Relaxed surfaces of InSe (Fm-3m)

Miller indices refer to the conventional cell with roughly a = 5.8 Å. A slab's termination, or an adsorbate's site, needn't be the most stable one. Unless it was free, the lattice is the bulk crystal's, which may come from another functional.

A (111) slab (10 In and 10 Se atoms), relaxed in r2SCAN with the first 10 atoms held:
20
Lattice="4.1449 0 0 0 7.1792 0 0 0 31.2614" pbc="T T F"
Se 0 0 12.246
Se 2.072 3.59 12.246
In 2.072 1.197 13.939
In 0 4.786 13.939
Se 0 2.393 15.631
Se 2.072 5.983 15.631
In 0 0 17.323
In 2.072 3.59 17.323
Se 2.072 1.197 19.015
Se 0 4.786 19.015
In 0 7.133 7.201
Se 2.072 1.124 9.048
Se 0 4.841 9.107
In 2.072 5.958 10.527
In 0 2.412 10.551
In 0 2.374 20.71
In 2.072 6.007 20.735
Se 2.072 3.662 22.214
Se 0 7.124 22.154
In 0 4.832 24.06

A (111) slab (5 In and 5 Se atoms), relaxed in r2SCAN with the first 4 atoms held:
10
Lattice="4.1449 0 0 -2.0724 3.5896 0 0 0 29.5693" pbc="T T F"
In 0 2.393 12.246
Se 0 0 13.939
In 2.072 1.197 15.631
Se 0 2.393 17.323
Se 0 2.393 7.523
In 0 0 8.755
Se 2.072 1.197 10.685
In 0 0 19.027
Se 2.072 1.197 20.758
In 0 2.393 22.541

A (331) slab (24 In and 24 Se atoms), relaxed in r2SCAN:
48
Lattice="8.2898 0 0 2.0724 9.0336 0 0 0 30.4774" pbc="T T F"
In 8.255 0.085 7.238
Se 2.053 6.31 8.149
In 6.372 3.496 8.182
Se 6.219 6.311 8.156
In 2.049 3.362 8.257
Se 2.005 0.361 9.489
Se 6.263 0.374 9.49
In 4.16 6.663 9.806
In 8.257 6.709 9.822
Se 8.313 3.743 10.623
Se 4.124 3.754 10.575
In 4.135 0.95 11.178
In 8.282 0.937 11.216
Se 2.062 7.051 11.969
Se 6.221 7.063 11.962
In 2.088 4.237 12.506
In 6.212 4.246 12.499
Se 2.046 1.413 13.26
Se 6.239 1.412 13.256
In 4.14 7.581 13.908
In 8.29 7.584 13.91
Se 4.142 4.726 14.564
Se 8.295 4.74 14.574
In 4.146 1.895 15.23
In 8.288 1.909 15.248
Se 2.076 8.111 15.913
Se 6.212 8.097 15.903
In 2.077 5.256 16.57
In 6.218 5.253 16.568
Se 2.098 2.391 17.218
Se 6.195 2.392 17.222
In 4.129 8.6 17.971
In 8.295 8.591 17.979
Se 4.155 5.787 18.508
Se 8.286 5.774 18.515
In 4.153 2.866 19.262
In 8.299 2.854 19.299
Se 0.021 0.05 19.902
Se 4.122 0.061 19.854
In 6.25 6.128 20.655
In 2.057 6.174 20.671
Se 2.14 3.443 20.989
Se 6.171 3.43 20.987
In 2.096 0.442 22.22
In 6.063 0.308 22.296
Se 4.165 6.527 22.328
Se 8.288 6.527 22.321
In 4.18 3.718 23.239

A (211) slab (13 In and 13 Se atoms), relaxed in r2SCAN with the first 12 atoms held:
26
Lattice="4.1449 0 0 0 10.1529 0 0 0 29.8948" pbc="T T F"
In 0 3.384 11.956
Se 0 8.461 11.956
In 2.072 0 13.153
Se 2.072 5.076 13.153
Se 0 1.692 14.349
In 0 6.769 14.349
In 2.072 3.384 15.546
Se 2.072 8.461 15.546
In 0 0 16.742
Se 0 5.076 16.742
Se 2.072 1.692 17.939
In 2.072 6.769 17.939
Se 0 1.81 7.501
Se 2.072 8.56 8.524
In 2.072 3.188 8.59
In 0 10.013 9.365
Se 0 5.094 9.693
In 2.072 6.811 10.616
Se 2.072 1.733 10.926
Se 0 8.307 18.931
In 0 3.326 19.112
Se 2.072 5.124 20.166
In 2.072 10.069 20.876
Se 0 1.964 21.477
In 0 6.92 21.513
In 2.072 3.61 22.764

A (311) slab (9 In and 9 Se atoms), relaxed in r2SCAN with the first 8 atoms held:
18
Lattice="4.1449 0 0 -2.0724 6.8735 0 0 0 29.3628" pbc="T T F"
In 0 3.749 11.588
Se 2.072 5.624 12.472
In 2.072 0.625 13.356
Se 0 2.499 14.24
In 2.072 4.374 15.123
Se 0 6.249 16.007
In 0 1.25 16.891
Se 2.072 3.124 17.774
Se 0 1.562 7.288
In 2.072 3.03 8.22
Se 0 5.052 8.997
In 0 0.016 9.569
Se 2.072 1.905 10.762
In 0 5.003 18.677
Se 2.072 6.739 19.273
In 2.072 1.932 20.98
Se 0 4.033 21.187
In 2.072 5.987 22.136
